Relaxed crystal structures

Cs2HgAsBr6 (Fm-3m), relaxed in r2SCAN+rVV10:
{"group": "Fm-3m", "cell": {"a": 11.072}, "sites": [["Cs", "8c", 0.25, 0.25, 0.25], ["Hg", "4a", 0, 0, 0], ["As", "4b", 0.5, 0.5, 0.5], ["Br", "24e", 0.2604, 0, 0]]}

Cs2HgAsI6 (Fm-3m), relaxed in r2SCAN+rVV10:
{"group": "Fm-3m", "cell": {"a": 11.829}, "sites": [["Cs", "8c", 0.25, 0.25, 0.25], ["Hg", "4a", 0, 0, 0], ["As", "4b", 0.5, 0.5, 0.5], ["I", "24e", 0.2575, 0, 0]]}

TlAsO4 (I41/a), relaxed in r2SCAN+rVV10:
{"group": "I4_1/a", "origin": 2, "cell": {"a": 4.901, "c": 11.611}, "sites": [["Tl", "4a", 0, 0.25, 0.125], ["As", "4b", 0, 0.25, 0.625], ["O", "16f", 0.1582, 0.0003, 0.7025]]}

Rb2HgAsBr6 (Fm-3m), relaxed in r2SCAN+rVV10:
{"group": "Fm-3m", "cell": {"a": 10.995}, "sites": [["Rb", "8c", 0.25, 0.25, 0.25], ["Hg", "4a", 0, 0, 0], ["As", "4b", 0.5, 0.5, 0.5], ["Br", "24e", 0.2595, 0, 0]]}

Rb2HgAsBr6 (Fm-3m), relaxed in r2SCAN:
{"group": "Fm-3m", "cell": {"a": 11.089}, "sites": [["Rb", "8c", 0.25, 0.25, 0.25], ["Hg", "4a", 0, 0, 0], ["As", "4b", 0.5, 0.5, 0.5], ["Br", "24e", 0.2604, 0, 0]]}

Rb2HgAsI6 (Fm-3m), relaxed in r2SCAN+rVV10:
{"group": "Fm-3m", "cell": {"a": 11.775}, "sites": [["Rb", "8c", 0.25, 0.25, 0.25], ["Hg", "4a", 0, 0, 0], ["As", "4b", 0.5, 0.5, 0.5], ["I", "24e", 0.2571, 0, 0]]}

Li4Ba3As4 (Immm), relaxed in r2SCAN+rVV10:
{"group": "Immm", "cell": {"a": 4.705, "b": 7.16, "c": 15.654}, "sites": [["Li", "8l", 0, 0.3054, 0.3226], ["Ba", "2a", 0, 0, 0], ["Ba", "4j", 0.5, 0, 0.3684], ["As", "4h", 0, 0.1732, 0.5], ["As", "4i", 0, 0, 0.2126]]}

Rb2Cd5As4 (Cmcm), relaxed in r2SCAN+rVV10:
{"group": "Cmcm", "cell": {"a": 12.42, "b": 7.569, "c": 12.485}, "sites": [["Rb", "8e", 0.2092, 0, 0], ["Cd", "4c", 0, 0.0071, 0.25], ["Cd", "8f", 0, 0.349, 0.6058], ["Cd", "8g", 0.147, 0.3812, 0.25], ["As", "8f", 0, 0.274, 0.0992], ["As", "8g", 0.1567, 0.7523, 0.25]]}

Cs2HgAlBr6 (Fm-3m), relaxed in r2SCAN+rVV10:
{"group": "Fm-3m", "cell": {"a": 10.936}, "sites": [["Cs", "8c", 0.25, 0.25, 0.25], ["Hg", "4a", 0, 0, 0], ["Al", "4b", 0.5, 0.5, 0.5], ["Br", "24e", 0.2694, 0, 0]]}
